Relaxed point defects in Bi3SbTe6 (P21/m)

Each is one defect in a periodic cell, named by the atoms that it adds and removes. Nearby atoms may have rearranged, and its site needn't be the most stable one. Unless it was free, the lattice is the bulk crystal's, which may come from another functional.

One interstitial Ag atom (AgBi18Sb6Te36, charge +1), relaxed in r2SCAN+rVV10:
61
Lattice="13.0187 0 -0.0185 0 13.0211 0 -4.3224 0 12.6018" pbc="T T T"
Sb 10.611 1.18 0.305
Sb 10.612 5.514 0.31
Sb 10.628 9.855 0.302
Te 4.746 9.773 0.785
Te 4.727 1.097 0.912
Te 4.728 5.435 0.912
Te 12.233 3.306 1.494
Te 12.229 7.643 1.504
Te 12.226 11.99 1.5
Bi 6.915 3.257 1.74
Bi 6.965 7.577 1.684
Bi 6.96 11.957 1.681
Te 8.944 1.087 2.614
Te 8.947 5.437 2.62
Te 8.937 9.775 2.596
Te 1.992 1.113 3.336
Te 1.996 5.445 3.337
Te 1.888 9.791 3.316
Ag 4.737 9.737 3.567
Bi -0.824 1.135 4.269
Bi -0.82 5.461 4.269
Bi -0.916 9.809 4.355
Te 5.703 7.467 4.819
Te 5.705 12.024 4.804
Te 5.683 3.233 4.872
Bi 2.682 3.264 5.506
Bi 2.643 7.552 5.53
Bi 2.643 11.996 5.518
Te 9.108 1.044 6.284
Te -0.409 3.286 6.294
Te 9.11 5.382 6.288
Te -0.396 7.61 6.308
Te 9.14 9.722 6.272
Te -0.394 11.987 6.311
Bi 6.095 9.748 7.054
Bi 6.06 1.119 7.173
Bi 6.063 5.345 7.172
Te 3.086 9.78 7.734
Te 3.042 1.102 7.759
Te 3.047 5.429 7.76
Bi 9.609 3.197 8.278
Bi 9.564 7.53 8.306
Bi 9.564 11.884 8.3
Te 6.746 7.605 9.232
Te 6.748 11.87 9.241
Te 6.77 3.224 9.294
Te -0.189 3.26 9.925
Te -0.193 7.608 9.939
Te -0.19 11.928 9.938
Bi 1.919 9.778 10.693
Bi 1.808 1.09 10.838
Bi 1.805 5.44 10.837
Te -3.469 1.041 11.063
Te -3.472 5.385 11.068
Te -3.477 9.723 11.083
Te 4.034 7.587 11.623
Te 4.035 11.948 11.619
Te 3.997 3.257 11.675
Sb -1.829 3.171 12.245
Sb -1.849 7.516 12.262
Sb -1.846 11.848 12.261

One interstitial Ag atom (AgBi18Sb6Te36, charge +3), relaxed in r2SCAN+rVV10:
61
Lattice="13.0187 0 -0.0185 0 13.0211 0 -4.3224 0 12.6018" pbc="T T T"
Sb 10.663 5.488 0.207
Sb 10.597 1.206 0.258
Sb 10.281 9.804 0.323
Ag 0.893 10.109 0.732
Te 4.673 5.381 0.843
Te 4.701 1.126 0.957
Te 4.739 9.74 0.954
Te 12.248 3.29 1.476
Te 12.135 7.686 1.452
Te 11.954 11.939 1.587
Bi 6.84 7.567 1.713
Bi 7.098 3.301 1.758
Bi 6.857 11.904 1.79
Te 9.018 5.455 2.538
Te 8.956 1.093 2.607
Te 8.787 9.698 2.715
Te 2.047 5.434 3.335
Te 1.997 1.06 3.365
Te 1.94 9.789 3.367
Bi -0.778 5.428 4.219
Bi -0.813 1.096 4.294
Bi -0.882 9.823 4.362
Te 5.662 3.261 4.838
Te 5.703 7.646 4.835
Te 5.68 11.894 4.975
Bi 2.613 3.26 5.523
Bi 2.751 7.555 5.527
Bi 2.639 11.959 5.609
Te 9.104 5.307 6.132
Te 9.067 1.067 6.246
Te -0.406 3.288 6.276
Te -0.374 7.582 6.275
Te 9.111 9.793 6.266
Te -0.412 11.975 6.366
Bi 6.061 5.327 6.899
Bi 6.049 1.088 7.152
Bi 6.063 9.823 7.189
Te 3.09 5.416 7.728
Te 3.021 1.099 7.791
Te 3.053 9.752 7.795
Bi 9.88 7.489 7.966
Bi 9.541 3.234 8.252
Bi 9.539 11.981 8.295
Te 6.754 3.324 9.254
Te 6.724 11.992 9.296
Te 7.319 7.92 9.728
Te -0.132 7.531 9.889
Te -0.262 3.232 9.951
Te -0.322 11.848 10.018
Te -3.516 9.439 10.659
Bi 1.745 1.081 10.784
Bi 1.794 5.362 10.778
Bi 1.823 9.749 10.854
Te -3.491 5.318 11.029
Te -3.494 1.029 11.152
Te 3.973 3.165 11.62
Te 3.994 7.564 11.637
Te 3.929 11.932 11.72
Sb -1.747 7.307 12.203
Sb -1.956 3.22 12.284
Sb -1.602 12.257 12.501

One interstitial Ag atom (AgBi18Sb6Te36, charge -1), relaxed in r2SCAN+rVV10:
61
Lattice="13.0187 0 -0.0185 0 13.0211 0 -4.3224 0 12.6018" pbc="T T T"
Sb 10.537 1.639 0.177
Sb 11.099 9.665 0.264
Sb 10.66 5.567 0.364
Te 4.724 1.182 0.932
Te 4.574 5.625 0.896
Te 4.725 9.891 0.942
Ag 10.04 12.175 1.294
Te 12.272 3.381 1.564
Te 12.417 7.441 1.621
Bi 6.762 3.476 1.675
Bi 6.932 7.726 1.708
Te -0.343 11.571 1.742
Bi 6.839 12.042 1.741
Te 9.059 9.793 2.543
Te 8.886 1.41 2.56
Te 8.917 5.544 2.626
Te 1.987 1.033 3.346
Te 1.94 5.33 3.437
Te 2.116 9.571 3.465
Bi -0.846 0.989 4.2
Bi -0.738 9.644 4.273
Bi -0.883 5.334 4.417
Te 5.607 3.277 4.8
Te 5.629 7.559 4.823
Te 5.623 11.913 4.807
Bi 2.631 3.171 5.569
Bi 2.655 7.47 5.642
Bi 2.629 11.855 5.55
Te 9.043 1.016 6.232
Te -0.459 3.066 6.311
Te 9.081 5.346 6.282
Te 9.099 9.712 6.279
Te -0.451 11.864 6.251
Te -0.405 7.471 6.415
Bi 6.004 1.05 7.022
Bi 6.039 9.71 7.033
Bi 6.02 5.384 7.066
Te 3.013 0.978 7.784
Te 3.037 9.703 7.791
Te 3.045 5.28 7.856
Bi 9.497 3.122 8.282
Bi 9.532 7.502 8.291
Bi 9.427 11.86 8.318
Te 6.683 3.226 9.225
Te 6.712 7.584 9.243
Te 6.616 11.941 9.198
Te -0.298 3.333 9.938
Te -0.26 12.015 9.89
Te -0.331 7.709 9.968
Bi 1.751 1.163 10.818
Bi 1.732 5.505 10.849
Bi 1.748 9.817 10.835
Te -3.578 9.887 10.978
Te -3.561 1.123 11.09
Te -3.539 5.429 11.053
Te 3.884 3.417 11.638
Te 3.928 7.646 11.624
Te 3.888 11.992 11.603
Sb -1.936 11.887 12.197
Sb -1.954 3.196 12.253
Sb -1.92 7.461 12.284

One interstitial Ag atom (AgBi18Sb6Te36, atomic moments summing to 0.6 μB), relaxed in r2SCAN+rVV10:
61
Lattice="13.0187 0 -0.0185 0 13.0211 0 -4.3224 0 12.6018" pbc="T T T"
Sb 10.529 1.697 0.115
Sb 11.054 9.656 0.277
Sb 10.642 5.576 0.358
Te 4.716 1.171 0.934
Te 4.622 5.59 0.934
Te 4.73 9.876 0.947
Ag 9.999 12.204 1.201
Te 12.282 3.416 1.537
Te 12.406 7.482 1.619
Bi 6.785 3.428 1.7
Bi 6.933 7.711 1.716
Te -0.399 11.634 1.714
Bi 6.821 12.032 1.727
Te 9.046 9.808 2.536
Te 8.92 1.397 2.574
Te 8.918 5.538 2.628
Te 1.983 1.044 3.358
Te 1.93 5.349 3.432
Te 2.105 9.604 3.463
Bi -0.839 1.008 4.242
Bi -0.749 9.687 4.276
Bi -0.884 5.345 4.43
Te 5.616 3.234 4.822
Te 5.623 7.527 4.841
Te 5.631 11.892 4.821
Bi 2.634 3.174 5.573
Bi 2.645 7.48 5.639
Bi 2.641 11.861 5.56
Te 9.049 0.992 6.22
Te 9.085 9.687 6.239
Te -0.449 3.093 6.339
Te 9.076 5.311 6.271
Te -0.442 11.882 6.276
Te -0.417 7.497 6.405
Bi 6.037 9.694 7.044
Bi 6.014 1.024 7.051
Bi 6.019 5.374 7.082
Te 3.021 0.996 7.792
Te 3.033 9.711 7.794
Te 3.045 5.301 7.858
Bi 9.528 7.492 8.248
Bi 9.515 3.104 8.273
Bi 9.46 11.838 8.265
Te 6.708 3.199 9.247
Te 6.72 7.559 9.245
Te 6.671 11.891 9.226
Te -0.309 3.345 9.948
Te -0.327 7.711 9.95
Te -0.257 12.024 9.899
Bi 1.736 1.178 10.809
Bi 1.709 5.544 10.832
Bi 1.747 9.824 10.829
Te -3.548 5.42 11.042
Te -3.526 9.796 11.014
Te -3.565 1.08 11.12
Te 3.878 3.431 11.622
Te 3.92 7.654 11.623
Te 3.871 12.007 11.573
Sb -1.91 11.886 12.222
Sb -1.966 3.218 12.262
Sb -1.928 7.483 12.281

One interstitial Ag atom (AgBi18Sb6Te36, charge +2, atomic moments summing to 0.6 μB), relaxed in r2SCAN+rVV10:
61
Lattice="13.0187 0 -0.0185 0 13.0211 0 -4.3224 0 12.6018" pbc="T T T"
Sb 10.665 1.172 0.27
Sb 10.652 5.477 0.276
Sb 10.659 9.813 0.28
Te 4.726 5.438 0.934
Te 4.758 9.749 0.947
Te 4.743 1.142 0.992
Te 12.257 3.299 1.508
Te 12.255 7.634 1.511
Te 12.239 11.983 1.501
Bi 6.981 3.302 1.737
Bi 6.948 7.593 1.726
Bi 7.051 11.955 1.726
Te 8.998 1.119 2.6
Te 9.003 5.445 2.602
Te 8.983 9.763 2.6
Ag 3.628 11.963 2.55
Te 1.911 1.128 3.408
Te 1.994 5.432 3.376
Te 1.936 9.781 3.383
Bi -0.835 5.457 4.305
Bi -0.904 9.81 4.334
Bi -0.925 1.108 4.356
Te 5.642 3.249 4.81
Te 5.655 7.573 4.807
Te 5.571 11.932 4.792
Bi 2.671 3.304 5.56
Bi 2.681 7.569 5.55
Bi 2.594 11.948 5.76
Te 9.063 1.059 6.232
Te 9.083 5.396 6.215
Te 9.087 9.738 6.222
Te -0.418 3.281 6.335
Te -0.409 7.622 6.317
Te -0.475 11.956 6.369
Bi 6.052 5.415 7.028
Bi 6.048 9.733 7.046
Bi 6.029 1.103 7.071
Te 3.036 1.131 7.841
Te 3.053 5.436 7.776
Te 3.063 9.725 7.822
Bi 9.565 3.234 8.221
Bi 9.568 7.549 8.214
Bi 9.53 11.898 8.239
Te 6.744 3.233 9.215
Te 6.752 7.571 9.207
Te 6.724 11.905 9.212
Te -0.226 3.225 9.977
Te -0.203 7.612 9.956
Te -0.229 11.936 9.981
Bi 1.788 1.056 10.87
Bi 1.779 5.415 10.861
Bi 1.827 9.772 10.855
Te -3.567 1.066 11.025
Te -3.505 5.385 11.037
Te -3.561 9.701 11.025
Te 4.011 3.256 11.646
Te 4 7.586 11.643
Te 4.038 11.935 11.64
Sb -1.897 7.531 12.24
Sb -2.037 11.879 12.194
Sb -1.932 3.19 12.262
